Relaxed surfaces of HfTa2N (P4/nmm)

Miller indices refer to the conventional cell with roughly a = 3.3 Å, c = 11.3 Å. A slab's termination, or an adsorbate's site, needn't be the most stable one. Unless it was free, the lattice is the bulk crystal's, which may come from another functional.

A (001) slab (2 Hf, 2 N and 4 Ta atoms), relaxed in RPBE:
8
Lattice="3.3208 0 0 0 3.3208 0 0 0 24.1265" pbc="T T F"
N 0.83 0.83 7.411
Hf 2.491 2.491 7.672
Ta 0.83 0.83 9.634
Ta 2.491 2.491 11.232
Ta 0.83 0.83 12.895
Ta 2.491 2.491 14.493
Hf 0.83 0.83 16.454
N 2.491 2.491 16.715

A (001) slab with N added as an adsorbate (8 Hf, 9 N and 16 Ta atoms), relaxed in RPBE with the first 20 atoms held:
33
Lattice="6.6416 0 0 0 6.6416 0 0 0 24.1265" pbc="T T F"
N 0.83 0.83 6.161
N 4.151 0.83 6.161
N 0.83 4.151 6.161
N 4.151 4.151 6.161
Hf 2.491 2.491 6.422
Hf 5.811 2.491 6.422
Hf 2.491 5.811 6.422
Hf 5.811 5.811 6.422
Ta 0.83 0.83 8.384
Ta 4.151 0.83 8.384
Ta 0.83 4.151 8.384
Ta 4.151 4.151 8.384
Ta 2.491 2.491 9.982
Ta 5.811 2.491 9.982
Ta 2.491 5.811 9.982
Ta 5.811 5.811 9.982
Ta 0.83 0.83 11.645
Ta 4.151 0.83 11.645
Ta 0.83 4.151 11.645
Ta 4.151 4.151 11.645
Ta 2.491 2.421 13.249
Ta 5.811 2.54 13.228
Ta 5.811 5.776 13.243
Ta 2.491 5.863 13.255
Hf 0.809 4.203 15.176
Hf 4.172 4.203 15.176
Hf 0.83 0.825 15.356
Hf 4.151 0.825 15.356
N 2.491 5.63 15.383
N 5.811 2.451 15.46
N 2.491 2.618 15.485
N 5.811 5.856 15.483
N 2.491 1.56 16.486

A (001) slab with H added as an adsorbate (1 H, 8 Hf, 8 N and 16 Ta atoms), relaxed in r2SCAN with the first 20 atoms held:
33
Lattice="6.5792 0 0 0 6.5792 0 0 0 24.0377" pbc="T T F"
N 0.822 0.822 6.172
N 4.112 0.822 6.172
N 0.822 4.112 6.172
N 4.112 4.112 6.172
Hf 2.467 2.467 6.423
Hf 5.757 2.467 6.423
Hf 2.467 5.757 6.423
Hf 5.757 5.757 6.423
Ta 0.822 0.822 8.369
Ta 4.112 0.822 8.369
Ta 0.822 4.112 8.369
Ta 4.112 4.112 8.369
Ta 2.467 2.467 9.95
Ta 5.757 2.467 9.95
Ta 2.467 5.757 9.95
Ta 5.757 5.757 9.95
Ta 0.822 0.822 11.587
Ta 4.112 0.822 11.587
Ta 0.822 4.112 11.587
Ta 4.112 4.112 11.587
Ta 2.458 2.458 13.18
Ta 5.766 2.458 13.18
Ta 2.458 5.766 13.18
Ta 5.766 5.766 13.18
Hf 4.112 0.822 15.124
Hf 0.822 4.112 15.124
Hf 4.112 4.112 15.06
N 2.438 2.438 15.339
N 5.786 2.438 15.339
N 2.438 5.786 15.339
N 5.786 5.786 15.339
Hf 0.822 0.822 15.58
H 0.822 0.822 17.439

A (001) slab with H added as an adsorbate (1 H, 8 Hf, 8 N and 16 Ta atoms), relaxed in r2SCAN with the first 20 atoms held:
33
Lattice="6.5792 0 0 0 6.5792 0 0 0 24.0377" pbc="T T F"
N 0.822 0.822 6.172
N 4.112 0.822 6.172
N 0.822 4.112 6.172
N 4.112 4.112 6.172
Hf 2.467 2.467 6.423
Hf 5.757 2.467 6.423
Hf 2.467 5.757 6.423
Hf 5.757 5.757 6.423
Ta 0.822 0.822 8.369
Ta 4.112 0.822 8.369
Ta 0.822 4.112 8.369
Ta 4.112 4.112 8.369
Ta 2.467 2.467 9.95
Ta 5.757 2.467 9.95
Ta 2.467 5.757 9.95
Ta 5.757 5.757 9.95
Ta 0.822 0.822 11.587
Ta 4.112 0.822 11.587
Ta 0.822 4.112 11.587
Ta 4.112 4.112 11.587
Ta 2.468 2.467 13.141
Ta 5.756 2.467 13.172
Ta 2.468 5.757 13.172
Ta 5.759 5.757 13.192
Hf 0.866 0.869 15.074
Hf 4.068 0.865 15.079
Hf 0.866 4.066 15.074
Hf 4.068 4.07 15.079
N 2.467 2.467 15.364
N 5.757 2.467 15.378
N 2.465 5.757 15.377
N 5.747 5.757 15.539
H 5.785 5.757 16.561

A (001) slab (8 Hf, 8 N and 16 Ta atoms), relaxed in r2SCAN with the first 20 atoms held:
32
Lattice="6.5792 0 0 0 6.5792 0 0 0 24.0377" pbc="T T F"
N 0.822 0.822 6.172
N 4.112 0.822 6.172
N 0.822 4.112 6.172
N 4.112 4.112 6.172
Hf 2.467 2.467 6.423
Hf 5.757 2.467 6.423
Hf 2.467 5.757 6.423
Hf 5.757 5.757 6.423
Ta 0.822 0.822 8.369
Ta 4.112 0.822 8.369
Ta 0.822 4.112 8.369
Ta 4.112 4.112 8.369
Ta 2.467 2.467 9.95
Ta 5.757 2.467 9.95
Ta 2.467 5.757 9.95
Ta 5.757 5.757 9.95
Ta 0.822 0.822 11.587
Ta 4.112 0.822 11.587
Ta 0.822 4.112 11.587
Ta 4.112 4.112 11.587
Ta 2.467 2.467 13.161
Ta 5.757 2.467 13.161
Ta 2.467 5.757 13.161
Ta 5.757 5.757 13.161
Hf 0.822 0.822 15.101
Hf 4.112 0.822 15.103
Hf 0.822 4.112 15.103
Hf 4.112 4.112 15.103
N 2.466 2.466 15.35
N 5.758 2.466 15.35
N 2.466 5.758 15.35
N 5.758 5.758 15.35
